Relaxed point defects in In4Ga2O9 (C2/c)

Each is one defect in a periodic cell, named by the atoms that it adds and removes. Nearby atoms may have rearranged, and its site needn't be the most stable one. Unless it was free, the lattice is the bulk crystal's, which may come from another functional.

In in place of one O atom (Ga12In25O53, charge +5), loosely relaxed in r2SCAN:
90
Lattice="5.0612 -8.7652 0.0008 5.0612 8.7652 0.0008 -3.3719 0 12.2764" pbc="T T T"
In 4.206 -4.438 0.01
In 2.518 4.341 0.035
In 5.878 -7.318 0.06
In 6.058 -1.563 0.067
In 4.213 7.234 0.052
In 2.421 -1.578 0.234
O 5.718 0.463 0.393
O 7.497 3.214 0.621
O 4.269 -2.395 0.938
O 2.66 0.457 0.901
O 9.149 0.502 0.908
O 4.216 3.275 1.007
O 5.882 -5.386 1.066
O 7.656 -2.513 1.112
O 5.818 6.14 1.054
In 5.974 2.21 1.548
O 4.074 -4.611 2.919
O 2.411 -1.457 2.877
O 6.05 -1.292 2.874
Ga 2.618 0.442 2.942
In 4.182 -8.3 2.97
Ga 5.822 -5.412 3.032
Ga 0.847 -2.572 3.029
O 4.428 1.284 2.991
O 1.01 1.456 2.96
O 6.065 4.206 2.991
In 4.261 -2.481 3.068
Ga 7.576 -2.426 3.083
O 7.281 1.56 3.102
O 2.294 4.463 3.1
O 4.242 7.118 3.134
In 4.056 3.452 3.188
Ga 2.559 -5.357 3.632
Ga 5.908 0.331 3.668
O 2.631 0.465 4.914
O 0.887 -2.595 4.983
O -0.973 0.537 5.044
O 0.728 3.403 4.992
O 2.41 6.358 5.033
O 4.297 -2.473 5.15
O 4.202 3.395 5.222
O 2.529 -5.413 5.428
O 5.909 0.407 5.439
In 0.825 1.443 5.849
In 2.539 -1.495 5.938
In 4.192 7.248 5.879
In 2.477 4.41 6.021
In 4.148 1.421 6.225
In 0.783 -4.365 6.394
In 4.246 -4.426 6.361
In 2.564 -7.353 6.507
In 5.883 -1.527 6.455
O 0.841 -0.492 6.913
O 2.41 2.399 7.046
O 4.399 -6.438 7.243
O 5.976 -3.527 7.225
O 2.53 -3.295 7.171
O 7.728 -0.617 7.181
O 4.02 -0.499 7.248
O 4.135 5.451 7.18
O 5.772 2.394 7.256
Ga 0.822 -0.505 8.732
O 2.516 -7.22 8.968
O 5.762 -1.537 8.959
O 4.299 -4.466 9.062
O 0.711 -4.424 9.051
In 2.438 2.464 9.059
Ga 4.136 -0.543 9.17
Ga -0.883 2.416 9.17
Ga 5.907 2.449 9.167
Ga 0.811 5.347 9.195
Ga 4.25 5.432 9.162
In 2.506 -3.345 9.259
In 2.568 8.215 9.272
O -0.593 -1.466 9.373
O 4.281 1.377 9.367
O 2.559 4.597 9.355
O 2.359 -1.215 9.464
O 0.636 1.202 9.483
O 1.012 -6.303 11.084
O 4.323 -0.695 11.125
O -1.013 2.49 11.133
O 2.372 2.511 11.101
O -0.727 -3.324 11.209
O 0.723 5.361 11.156
O 2.552 -3.442 11.321
O -2.522 -0.547 11.351
In 4.316 1.374 11.636
In 0.657 1.428 11.776
In 2.547 4.489 11.828

In in place of one O atom (Ga12In25O53, charge -1), relaxed in r2SCAN:
90
Lattice="5.0612 -8.7652 0.0008 5.0612 8.7652 0.0008 -3.3719 0 12.2764" pbc="T T T"
In 4.231 1.425 0.015
In 7.604 1.443 0.013
In 4.209 7.282 0.02
In 4.175 -4.417 0.056
In 5.904 4.402 0.075
O 2.387 0.557 0.624
O 5.948 -5.537 0.658
O 4.214 -2.382 0.938
O 9.348 0.512 0.853
O 7.616 -2.468 1.039
O 4.164 3.385 0.999
O 5.968 0.461 1.051
O 7.566 3.38 1.092
O 5.937 6.344 1.068
In 1.465 1.855 2.127
O 4.055 -4.358 2.973
O 4.365 1.191 3.043
In 4.318 -8.147 3.065
Ga 2.43 -5.31 3.091
Ga 7.627 -2.47 3.051
Ga 0.817 -2.415 3.053
In 4.24 -2.326 3.052
O 2.419 -1.368 3.116
O 6.097 -1.397 3.109
Ga 6.022 0.454 3.071
In 4.019 3.32 3.112
O 5.879 4.433 3.064
O 2.16 4.462 3.118
O 4.205 7.231 3.068
O 7.491 1.557 3.197
Ga 2.727 0.426 3.546
Ga 5.562 -5.227 3.592
O 2.552 -5.293 5.083
O 0.87 -2.44 5.056
O 5.883 0.477 5.129
O 2.564 6.287 5.086
O 4.229 -2.46 5.186
O -0.733 0.52 5.21
O 4.185 3.352 5.208
O 2.555 0.485 5.372
O 0.761 3.404 5.4
In 7.59 1.491 5.97
In 5.928 -1.474 6.098
In 5.885 4.383 6.087
In 4.251 7.268 6.05
In 2.529 -1.494 6.22
In 2.549 4.425 6.243
In 4.193 -4.353 6.383
In 4.281 1.432 6.353
In 0.806 1.421 6.461
O 7.63 -0.464 7.041
O 2.454 -3.419 7.159
O 5.955 -3.351 7.241
O 0.821 -0.601 7.238
O 4.252 -0.55 7.234
O 5.995 2.446 7.201
O 2.547 2.468 7.2
O 4.246 5.38 7.21
O 4.073 -6.359 7.251
O 0.735 1.361 9.001
O 4.336 -4.407 9.061
O 4.325 1.372 9.07
Ga 5.864 2.452 9.142
In 2.531 8.198 9.073
O 0.707 -4.45 9.171
In 2.497 -3.409 9.242
O 5.765 -1.546 9.208
O 2.539 -1.335 9.187
Ga 0.858 -0.519 9.215
Ga 4.221 -0.51 9.213
Ga -0.83 2.452 9.156
O 2.539 4.533 9.206
Ga 4.222 5.345 9.223
Ga 0.857 5.371 9.235
O -0.698 -1.56 9.288
In 2.533 2.443 9.278
O 2.503 -7.194 9.369
O -0.674 2.511 11.035
O 0.676 -6.277 11.101
O -2.588 -0.658 11.135
O -0.85 -3.461 11.235
O 0.905 -0.453 11.173
O 4.211 -0.489 11.178
O 0.862 5.341 11.21
O 2.51 -3.413 11.307
O 2.527 2.431 11.331
In 2.495 -7.322 11.616
In -0.848 -1.469 12.159
In -0.817 4.384 12.196
In 2.567 -1.438 12.254

In in place of one O atom (Ga12In25O53, charge +2, atomic moments summing to 0.7 μB), loosely relaxed in r2SCAN:
90
Lattice="5.0612 -8.7652 0.0008 5.0612 8.7652 0.0008 -3.3719 0 12.2764" pbc="T T T"
In 4.216 1.451 0.063
In 7.584 1.474 0.069
In 5.908 4.407 0.076
O 5.899 -5.528 0.615
O 4.229 -2.439 0.947
O 7.597 -2.404 1.031
O 9.41 0.607 0.964
O 4.164 3.411 1.023
O 2.518 0.521 1.131
O 5.912 0.477 1.09
O 7.62 3.42 1.094
O 5.904 6.362 1.065
In 1.009 1.716 1.98
O 4.299 -4.581 3.035
In 4.294 -2.511 3.035
Ga 7.579 -2.451 3.049
O 2.337 4.48 2.999
Ga 2.563 -5.367 3.09
Ga 0.856 -2.476 3.054
O 2.479 -1.504 3.072
O 6.051 -1.384 3.135
Ga 5.921 0.483 3.081
O 4.245 1.302 3.072
O 7.482 1.507 3.107
In 4.176 3.418 3.12
O 6.03 4.415 3.057
O 4.203 7.056 3.08
In 4.124 -8.435 3.169
Ga 2.74 0.281 3.291
Ga 5.934 -5.205 3.627
O 0.855 -2.43 5.043
O 2.573 -5.332 5.066
O 4.228 -2.49 5.144
O 2.48 0.5 5.115
O 5.872 0.51 5.088
O 2.536 6.278 5.1
O -0.781 0.508 5.226
O 4.173 3.408 5.192
O 0.832 3.407 5.406
In 2.523 -1.472 6.127
In 5.905 -1.47 6.063
In 7.566 1.498 6.063
In 5.905 4.391 6.063
In 4.238 7.255 6.123
In 4.236 1.437 6.236
In 4.195 -4.358 6.339
In 0.821 1.408 6.423
In 2.56 4.444 6.374
O 2.473 -3.393 7.136
O 7.584 -0.468 7.066
O 4.113 -6.346 7.239
O 0.861 -0.58 7.227
O 4.2 -0.535 7.179
O 2.557 2.418 7.181
O 5.943 2.474 7.17
O 4.281 5.384 7.228
O 5.904 -3.328 7.258
O 0.737 1.376 9.034
O 4.329 -4.425 9.124
O 4.317 1.377 9.052
Ga 5.826 2.484 9.088
O 2.533 4.532 9.124
In 2.518 8.215 9.105
O 0.715 -4.419 9.229
In 2.513 -3.373 9.211
O -0.713 -1.527 9.239
Ga 0.84 -0.487 9.236
Ga 4.211 -0.477 9.184
Ga -0.811 2.458 9.156
Ga 0.84 5.375 9.241
Ga 4.217 5.371 9.234
O 2.489 -7.152 9.307
O 5.753 -1.519 9.284
O 2.53 -1.286 9.305
In 2.534 2.437 9.287
O 0.619 -6.289 11.07
O -0.696 2.426 11.089
O -0.899 -3.407 11.219
O -2.511 -0.527 11.227
O 0.805 -0.431 11.247
O 4.242 -0.42 11.237
O 0.869 5.343 11.215
O 2.543 -3.392 11.287
O 2.52 2.445 11.348
In 2.461 -7.216 11.5
In 0.786 -4.386 12.186
In 4.244 -4.354 12.238
In 5.893 -1.461 12.249
In 2.554 -1.415 12.225
In -0.847 -1.465 12.27

In in place of one O atom (Ga12In25O53, charge +4, atomic moments summing to 0.7 μB), loosely relaxed in r2SCAN:
90
Lattice="5.0612 -8.7652 0.0008 5.0612 8.7652 0.0008 -3.3719 0 12.2764" pbc="T T T"
In 4.206 -4.437 0.015
In 2.522 4.337 0.033
In 4.216 7.234 0.049
In 5.88 -7.317 0.057
In 6.055 -1.565 0.069
In 2.431 -1.567 0.217
O 5.735 0.462 0.404
O 7.501 3.221 0.621
O 4.266 -2.4 0.942
O 2.643 0.467 0.92
O 9.153 0.502 0.903
O 4.219 3.281 0.999
O 5.826 6.149 1.049
O 5.884 -5.389 1.071
O 7.66 -2.515 1.112
In 5.977 2.212 1.547
O 4.072 -4.61 2.925
O 2.408 -1.453 2.893
O 6.051 -1.295 2.876
In 4.175 -8.297 2.971
Ga 5.816 -5.41 3.037
Ga 0.847 -2.569 3.028
Ga 2.61 0.447 2.952
O 4.42 1.284 2.998
O 0.998 1.46 2.99
O 6.062 4.218 2.997
In 4.257 -2.48 3.073
Ga 7.576 -2.426 3.082
O 7.283 1.564 3.112
O 2.287 4.465 3.111
O 4.241 7.12 3.138
In 4.051 3.453 3.182
Ga 2.555 -5.352 3.632
Ga 5.906 0.332 3.662
O 2.628 0.464 4.924
O 0.885 -2.593 4.988
O 0.723 3.408 5
O 2.41 6.359 5.036
O -0.976 0.534 5.053
O 4.296 -2.473 5.159
O 4.203 3.395 5.221
O 2.526 -5.411 5.431
O 5.908 0.405 5.436
In 0.824 1.443 5.847
In 2.537 -1.495 5.94
In 4.193 7.247 5.879
In 2.477 4.408 6.017
In 4.147 1.421 6.222
In 0.781 -4.365 6.392
In 4.244 -4.424 6.365
In 2.564 -7.353 6.504
In 5.882 -1.527 6.455
O 0.84 -0.492 6.915
O 2.412 2.4 7.043
O 4.397 -6.436 7.242
O 5.979 -3.528 7.225
O 2.527 -3.294 7.171
O 7.726 -0.616 7.178
O 4.021 -0.496 7.248
O 4.134 5.447 7.178
O 5.771 2.393 7.255
Ga 0.824 -0.506 8.733
O 2.518 -7.219 8.962
O 0.713 -4.426 9.046
O 5.764 -1.539 8.952
O 4.3 -4.465 9.056
In 2.439 2.461 9.058
Ga 4.139 -0.545 9.169
Ga -0.88 2.416 9.169
Ga 5.908 2.448 9.166
Ga 0.813 5.346 9.193
Ga 4.25 5.428 9.16
In 2.506 -3.346 9.26
O 2.559 4.594 9.348
In 2.568 8.214 9.269
O -0.595 -1.471 9.356
O 4.286 1.374 9.365
O 2.363 -1.219 9.452
O 0.639 1.204 9.469
O 1.013 -6.303 11.082
O 4.325 -0.699 11.12
O -1.006 2.488 11.127
O 2.373 2.507 11.099
O 0.727 5.361 11.15
O -0.725 -3.33 11.198
O 2.554 -3.448 11.322
O -2.524 -0.544 11.342
In 4.316 1.372 11.64
In 0.659 1.401 11.771
In 2.55 4.488 11.829
